Relaxed crystal structures

ScGeBO5 (P63/mmc), relaxed in r2SCAN:
{"group": "P6_3/mmc", "cell": {"a": 5.645, "c": 6.299}, "sites": [["Sc", "2a", 0, 0, 0], ["Ge", "2c", "1/3", "2/3", 0.25], ["B", "2d", "1/3", "2/3", 0.75], ["O", "4f", "1/3", "2/3", 0.5527], ["O", "6h", 0.1534, 0.3068, 0.25]]}

ScGeBO5 (P21/c), relaxed in r2SCAN:
{"group": "P2_1/c", "cell": {"a": 4.667, "b": 7.4, "c": 9.55, "beta": 90.7}, "sites": [["Sc", "4e", 0.9595, 0.0905, 0.329], ["Ge", "4e", 0.4674, 0.2689, 0.0813], ["B", "4e", 0.5872, 0.4125, 0.3239], ["O", "4e", 0.2236, 0.42, 0.0122], ["O", "4e", 0.68, 0.2911, 0.4372], ["O", "4e", 0.7477, 0.3289, 0.2014], ["O", "4e", 0.2746, 0.0907, 0.1596], ["O", "4e", 0.2914, 0.4229, 0.2931]]}

ScGeBO5 (Pnnm), relaxed in r2SCAN:
{"group": "Pnnm", "cell": {"a": 8.357, "b": 8.128, "c": 5.529}, "sites": [["Ge", "4e", 0, 0, 0.2502], ["Sc", "4g", 0.3422, 0.1286, 0.5], ["B", "4g", 0.1772, 0.2418, 0], ["O", "4g", 0.4088, 0.3776, 0.5], ["O", "4g", 0.4003, 0.3895, 0], ["O", "4g", 0.0915, 0.3855, 0], ["O", "8h", 0.1919, 0.1527, 0.2168]]}

ScGeBO5 (P212121), relaxed in r2SCAN:
{"group": "P2_12_12_1", "cell": {"a": 6.714, "b": 5.456, "c": 8.008}, "sites": [["Sc", "4a", 0.5702, 0.7394, 0.1031], ["Ge", "4a", 0.9879, -0.0117, 0.2587], ["B", "4a", 0.3654, 0.283, 0.0577], ["O", "4a", 0.1892, 0.2323, 0.1864], ["O", "4a", 0.5148, 0.377, 0.1721], ["O", "4a", 0.3302, 0.4868, 0.9406], ["O", "4a", 0.4005, 0.044, 0.977], ["O", "4a", 0.8625, 0.255, 0.342]]}

ScGeBO5 (Cmme), relaxed in r2SCAN:
{"group": "Cmme", "cell": {"a": 8.194, "b": 8.334, "c": 4.797}, "sites": [["Sc", "4e", 0.25, 0.25, 0], ["Ge", "4g", 0, 0.25, 0.4498], ["B", "4b", 0.25, 0, 0.5], ["O", "4g", 0, 0.25, 0.8157], ["O", "16o", 0.153, 0.1019, 0.3132]]}

ScGeBO5 (P21/c), relaxed in r2SCAN:
{"group": "P2_1/c", "cell": {"a": 9.42, "b": 4.814, "c": 7.185, "beta": 107.63}, "sites": [["Sc", "4e", 0.3388, 0.7545, 0.6373], ["Ge", "4e", 0.0482, 0.2618, 0.921], ["B", "4e", 0.3423, 0.2488, 0.3855], ["O", "4e", 0.0437, 0.0719, 0.1762], ["O", "4e", 0.1298, 0.5694, 0.0745], ["O", "4e", 0.244, 0.3892, 0.4631], ["O", "4e", 0.3476, 0.9653, 0.3878], ["O", "4e", 0.4353, 0.4, 0.3115]]}

ScGeBO5 (P21/c), relaxed in r2SCAN:
{"group": "P2_1/c", "cell": {"a": 18.876, "b": 4.802, "c": 7.179, "beta": 107.87}, "sites": [["Sc", "4e", 0.2604, 0.7551, 0.9146], ["Sc", "4e", 0.4217, 0.2462, 0.6355], ["Ge", "4e", 0.1171, 0.2569, 0.192], ["Ge", "4e", 0.0665, 0.7426, 0.3502], ["B", "4e", 0.2641, 0.248, 0.6614], ["B", "4e", 0.4199, 0.7457, 0.8861], ["O", "4e", 0.1163, 0.0723, 0.4498], ["O", "4e", 0.0722, 0.9221, 0.0951], ["O", "4e", 0.1547, 0.5675, 0.3437], ["O", "4e", 0.0258, 0.4182, 0.1968], ["O", "4e", 0.215, 0.3912, 0.7372], ["O", "4e", 0.2667, 0.9642, 0.6666], ["O", "4e", 0.3098, 0.3974, 0.5845], ["O", "4e", 0.4213, 0.0324, 0.887], ["O", "4e", 0.3727, 0.6045, 0.9645], ["O", "4e", 0.467, 0.6006, 0.8083]]}

ScGeBO5 (P21/c), relaxed in r2SCAN:
{"group": "P2_1/c", "cell": {"a": 11.07, "b": 4.682, "c": 12.059, "beta": 96.76}, "sites": [["Sc", "4e", 0.2586, 0.7472, 0.9383], ["Sc", "4e", 0.4213, 0.2498, 0.1446], ["Ge", "4e", 0.0269, 0.243, 0.9444], ["Ge", "4e", 0.114, 0.2503, 0.7308], ["B", "4e", 0.2578, 0.752, 0.6865], ["B", "4e", 0.4199, 0.2499, 0.3953], ["O", "4e", 0.0133, 0.9264, 0.198], ["O", "4e", 0.0694, 0.4228, 0.0884], ["O", "4e", 0.1074, 0.9176, 0.9982], ["O", "4e", 0.1556, 0.3862, 0.8779], ["O", "4e", 0.215, 0.9156, 0.7691], ["O", "4e", 0.2539, 0.4536, 0.6902], ["O", "4e", 0.3136, 0.8811, 0.6047], ["O", "4e", 0.3744, 0.3952, 0.4801], ["O", "4e", 0.4205, 0.9562, 0.3951], ["O", "4e", 0.4653, 0.3967, 0.3104]]}

ScGeBO5 (P-1), relaxed in r2SCAN:
{"group": "P-1", "cell": {"a": 5.378, "b": 5.212, "c": 8.054, "alpha": 74.99, "beta": 91.97, "gamma": 121.27}, "sites": [["Sc", "2i", 0.3212, 0.6419, 0.0005], ["Ge", "2i", 0.79, 0.8557, 0.2832], ["B", "2i", 0.2882, 0.8352, 0.3264], ["O", "2i", 0.3336, 0.9243, 0.1484], ["O", "2i", 0.9511, 0.2469, 0.1516], ["O", "2i", 0.6316, 0.601, 0.1502], ["O", "2i", 0.0479, 0.8056, 0.4063], ["O", "2i", 0.4864, 0.7795, 0.4165]]}

ScGeBO5 (Cc), relaxed in r2SCAN:
{"group": "Cc", "cell": {"a": 10.438, "b": 4.859, "c": 7.154, "beta": 117.86}, "sites": [["Sc", "4a", 0.09, 0.0167, 0.925], ["Ge", "4a", 0.217, 0.4839, 0.2066], ["B", "4a", 0.4039, 0.0206, 0.8461], ["O", "4a", 0.1222, 0.1787, 0.2101], ["O", "4a", 0.2092, 0.3644, 0.9412], ["O", "4a", 0.3021, 0.1838, 0.6842], ["O", "4a", 0.3951, 0.7346, 0.8323], ["O", "4a", 0.5198, 0.1511, 1.0099]]}

ScGeBO5 (P31), relaxed in r2SCAN:
{"group": "P3_1", "cell": {"a": 6.562, "c": 6.647}, "sites": [["Sc", "3a", 0.5901, 0.0442, 0], ["Ge", "3a", 0.5426, -0.0459, 0.5127], ["B", "3a", 0.1327, 0.0472, 0.9283], ["O", "3a", 0.3728, 0.2595, -0.0215], ["O", "3a", 0.139, 0.3317, 0.3089], ["O", "3a", 0.5783, 0.4279, 0.3683], ["O", "3a", 0.4995, 0.7127, 0.0544], ["O", "3a", 0.0975, 0.0532, 0.7125]]}

ScGeBO5 (P21/c), relaxed in r2SCAN+rVV10:
{"group": "P2_1/c", "cell": {"a": 9.398, "b": 4.808, "c": 7.161, "beta": 107.75}, "sites": [["Sc", "4e", 0.3389, 0.754, 0.6376], ["Ge", "4e", 0.0484, 0.2614, 0.9215], ["B", "4e", 0.3426, 0.2492, 0.3859], ["O", "4e", 0.0441, 0.0724, 0.1764], ["O", "4e", 0.1301, 0.5694, 0.0752], ["O", "4e", 0.2441, 0.3898, 0.4636], ["O", "4e", 0.3478, 0.9654, 0.3883], ["O", "4e", 0.4357, 0.4004, 0.3116]]}

ScGeBO5 (C2/c), relaxed in r2SCAN+rVV10:
{"group": "C2/c", "cell": {"a": 6.081, "b": 7.982, "c": 6.478, "beta": 113.19}, "sites": [["Sc", "4e", 0, 0.1566, 0.25], ["Ge", "4b", 0, 0.5, 0], ["B", "4e", 0, 0.1799, 0.75], ["O", "4e", 0, 0.4106, 0.25], ["O", "8f", 0.1715, 0.0627, 0.9165], ["O", "8f", 0.3885, 0.2164, 0.3722]]}

ScGeBO5 (P-1), relaxed in r2SCAN:
{"group": "P-1", "cell": {"a": 5.033, "b": 4.968, "c": 6.58, "alpha": 102.88, "beta": 104.14, "gamma": 105.63}, "sites": [["Sc", "2i", 0.32, 0.6319, 0.3025], ["Ge", "1a", 0, 0, 0], ["Ge", "1b", 0, 0, 0.5], ["B", "2i", 0.3296, 0.6973, 0.7525], ["O", "2i", 0.0731, 0.8912, 0.2478], ["O", "2i", 0.1159, 0.6874, 0.8678], ["O", "2i", 0.253, 0.4083, 0.5621], ["O", "2i", 0.3406, 0.922, 0.634], ["O", "2i", 0.384, 0.2777, 0.1097]]}
